Relaxed structures from a DFT study of MeOH adsorbed on Ge(100)-(2×1), with one OH and one H on each dimer, and every OH on the same side of the row

They can include metastable forms and reference structures, such as a clean host or a free molecule. Learned potentials proposed many of the starting structures, and made any amorphous part.

A slab (CGe56H28O5), relaxed in r2SCAN+rVV10 with the first 32 atoms held:
90
Lattice="11.3135 0 0 0 11.3135 0 0 0 28" pbc="T T F"
H 3.679 0.85 5.012
H 9.329 0.845 5
H 4.81 1.982 5.005
H 10.466 1.981 5.005
H 0.845 3.673 5
H 6.507 3.678 5.011
H 1.98 4.81 5.005
H 7.639 4.811 5.005
H 3.673 6.502 5
H 9.335 6.507 5.012
H 4.809 7.638 5.005
H 10.467 7.639 5.005
H 0.85 9.335 5.012
H 6.502 9.33 5
H 1.982 10.467 5.005
H 7.637 10.466 5.005
Ge 2.828 0 5.94
Ge 8.485 0 5.94
Ge 0 2.828 5.94
Ge 5.657 2.828 5.94
Ge 2.828 5.657 5.94
Ge 8.485 5.657 5.94
Ge 0 8.485 5.94
Ge 5.657 8.485 5.94
Ge 1.414 1.414 7.354
Ge 7.071 1.414 7.354
Ge 4.243 4.243 7.354
Ge 9.899 4.243 7.354
Ge 1.414 7.071 7.354
Ge 7.071 7.071 7.354
Ge 4.243 9.899 7.354
Ge 9.899 9.899 7.354
Ge 11.29 0.02 8.76
Ge 8.497 2.805 8.76
Ge 2.809 2.852 8.76
Ge 0.025 5.645 8.76
Ge 5.634 5.676 8.761
Ge 2.844 8.456 8.759
Ge 8.466 8.507 8.761
Ge 5.684 11.299 8.759
Ge 4.259 1.431 10.089
Ge 7.061 4.236 10.096
Ge 9.911 7.084 10.095
Ge 1.404 9.886 10.088
Ge 9.889 1.408 10.247
Ge 1.42 4.251 10.248
Ge 7.075 9.903 10.249
Ge 4.234 7.061 10.252
Ge 8.514 5.633 11.431
Ge 2.863 11.282 11.412
Ge 5.644 2.847 11.5
Ge 11.303 8.502 11.497
Ge 8.481 0.001 11.725
Ge 11.305 2.835 11.677
Ge 2.826 5.654 11.732
Ge 5.658 8.479 11.684
Ge 1.499 1.326 12.897
Ge 7.157 6.98 12.933
Ge 6.997 1.494 13.024
Ge 9.833 4.306 13.012
Ge 1.332 7.144 13.029
Ge 4.183 9.961 12.998
Ge 4.307 4.191 13.09
Ge 9.952 9.841 13.077
Ge 3.336 2.235 14.216
Ge 0.591 10.819 14.223
Ge 5.146 0.498 14.27
Ge 7.978 3.344 14.283
Ge 6.242 5.164 14.275
Ge 10.785 6.167 14.281
Ge 8.982 7.92 14.258
Ge 2.324 9.004 14.267
H 5.481 0.135 15.724
H 8.364 2.977 15.724
H 11.14 5.792 15.728
H 2.687 8.683 15.725
H 2.685 5.791 15.776
O 0.41 0.276 15.854
O 2.747 2.588 15.898
O 6.021 5.864 15.897
O 8.457 8.349 15.917
H 2.044 1.97 16.148
H 7.765 7.739 16.21
H 5.335 5.37 16.409
H 11.292 11.015 16.496
H 3.537 3.872 16.806
C 2.913 5.713 16.847
O 3.903 4.727 17.105
H 3.306 6.67 17.187
H 1.987 5.497 17.387

A slab (CGe56H28O5), relaxed in r2SCAN+rVV10 with the first 32 atoms held:
90
Lattice="11.3135 0 0 0 11.3135 0 0 0 28" pbc="T T F"
H 3.679 0.85 5.012
H 9.329 0.845 5
H 4.81 1.982 5.005
H 10.466 1.981 5.005
H 0.845 3.673 5
H 6.507 3.678 5.011
H 1.98 4.81 5.005
H 7.639 4.811 5.005
H 3.673 6.502 5
H 9.335 6.507 5.012
H 4.809 7.638 5.005
H 10.467 7.639 5.005
H 0.85 9.335 5.012
H 6.502 9.33 5
H 1.982 10.467 5.005
H 7.637 10.466 5.005
Ge 2.828 0 5.94
Ge 8.485 0 5.94
Ge 0 2.828 5.94
Ge 5.657 2.828 5.94
Ge 2.828 5.657 5.94
Ge 8.485 5.657 5.94
Ge 0 8.485 5.94
Ge 5.657 8.485 5.94
Ge 1.414 1.414 7.354
Ge 7.071 1.414 7.354
Ge 4.243 4.243 7.354
Ge 9.899 4.243 7.354
Ge 1.414 7.071 7.354
Ge 7.071 7.071 7.354
Ge 4.243 9.899 7.354
Ge 9.899 9.899 7.354
Ge 11.294 0.021 8.763
Ge 2.806 2.848 8.761
Ge 8.512 2.809 8.757
Ge 0.014 5.636 8.76
Ge 5.636 5.68 8.761
Ge 2.849 8.472 8.761
Ge 8.463 8.505 8.762
Ge 5.675 11.287 8.758
Ge 4.235 1.402 10.087
Ge 7.084 4.25 10.083
Ge 9.894 7.069 10.096
Ge 1.421 9.909 10.1
Ge 1.403 4.238 10.247
Ge 4.245 7.079 10.248
Ge 9.902 1.417 10.251
Ge 7.066 9.895 10.253
Ge 5.686 2.801 11.42
Ge 0.016 8.472 11.449
Ge 2.831 0.004 11.49
Ge 8.48 5.661 11.477
Ge 11.309 2.83 11.722
Ge 2.817 5.664 11.683
Ge 5.654 8.486 11.722
Ge 8.488 11.31 11.697
Ge 4.322 4.156 12.913
Ge 7.006 1.481 13.005
Ge 9.824 4.324 13.025
Ge 7.141 7.011 13.039
Ge 1.343 7.137 13.016
Ge 9.973 9.812 12.974
Ge 4.172 9.967 13.035
Ge 1.479 1.352 13.05
Ge 3.41 2.324 14.226
Ge 6.169 5.086 14.204
Ge 5.154 0.514 14.276
Ge 7.968 3.336 14.276
Ge 10.802 6.177 14.289
Ge 9.037 7.963 14.277
Ge 2.311 8.992 14.282
Ge 0.52 10.76 14.254
H 5.522 0.185 15.731
H 8.306 2.976 15.731
H 11.182 5.805 15.73
H 2.661 8.617 15.731
O 3.164 3.067 15.858
O 5.593 5.543 15.873
O 8.673 8.504 15.935
O 0.065 11.261 15.92
H 4.859 4.973 16.139
H 5.732 7.279 16.131
H 7.703 8.417 16.087
O 5.963 8.23 16.18
H 10.703 10.672 16.277
H 2.668 2.495 16.453
C 5.509 8.729 17.435
H 4.416 8.755 17.478
H 5.886 9.745 17.539
H 5.889 8.126 18.265

A slab (CGe56H28O5), relaxed in r2SCAN+rVV10 with the first 32 atoms held:
90
Lattice="11.3135 0 0 0 11.3135 0 0 0 28" pbc="T T F"
H 3.679 0.85 5.012
H 9.329 0.845 5
H 4.81 1.982 5.005
H 10.466 1.981 5.005
H 0.845 3.673 5
H 6.507 3.678 5.011
H 1.98 4.81 5.005
H 7.639 4.811 5.005
H 3.673 6.502 5
H 9.335 6.507 5.012
H 4.809 7.638 5.005
H 10.467 7.639 5.005
H 0.85 9.335 5.012
H 6.502 9.33 5
H 1.982 10.467 5.005
H 7.637 10.466 5.005
Ge 2.828 0 5.94
Ge 8.485 0 5.94
Ge 0 2.828 5.94
Ge 5.657 2.828 5.94
Ge 2.828 5.657 5.94
Ge 8.485 5.657 5.94
Ge 0 8.485 5.94
Ge 5.657 8.485 5.94
Ge 1.414 1.414 7.354
Ge 7.071 1.414 7.354
Ge 4.243 4.243 7.354
Ge 9.899 4.243 7.354
Ge 1.414 7.071 7.354
Ge 7.071 7.071 7.354
Ge 4.243 9.899 7.354
Ge 9.899 9.899 7.354
Ge 11.29 0.02 8.76
Ge 8.495 2.807 8.761
Ge 2.809 2.852 8.76
Ge 0.026 5.643 8.76
Ge 5.636 5.675 8.762
Ge 2.846 8.456 8.759
Ge 8.465 8.508 8.761
Ge 5.682 11.298 8.758
Ge 4.258 1.429 10.089
Ge 7.058 4.235 10.102
Ge 9.907 7.08 10.093
Ge 1.407 9.888 10.085
Ge 9.89 1.411 10.246
Ge 7.073 9.904 10.248
Ge 1.422 4.252 10.25
Ge 4.236 7.061 10.253
Ge 8.508 5.638 11.437
Ge 2.859 11.288 11.416
Ge 5.636 2.845 11.502
Ge 11.308 8.496 11.485
Ge 8.476 0.006 11.718
Ge 11.309 2.834 11.678
Ge 2.835 5.65 11.735
Ge 5.661 8.477 11.688
Ge 1.51 1.34 12.909
Ge 6.993 1.495 13.025
Ge 9.836 4.307 13.008
Ge 7.148 6.975 12.953
Ge 1.336 7.14 13.022
Ge 4.193 9.974 12.997
Ge 4.302 4.181 13.099
Ge 9.949 9.836 13.05
Ge 8.992 7.925 14.248
Ge 2.309 9.028 14.236
Ge 0.563 10.831 14.208
Ge 5.141 0.511 14.281
Ge 3.325 2.25 14.264
Ge 7.99 3.34 14.284
Ge 6.239 5.131 14.281
Ge 10.792 6.168 14.275
H 5.495 0.12 15.724
H 8.372 2.974 15.726
H 11.146 5.8 15.725
H 2.662 8.712 15.713
O 0.343 0.238 15.853
O 2.729 2.563 15.929
O 8.513 8.393 15.916
O 5.975 5.697 15.953
H 2.978 6.861 15.958
H 2.01 1.946 16.129
H 5.01 5.815 16.091
O 3.249 5.944 16.092
H 7.843 7.783 16.251
H 11.16 10.98 16.448
C 2.708 5.49 17.341
H 1.618 5.566 17.34
H 2.986 4.444 17.433
H 3.116 6.064 18.177
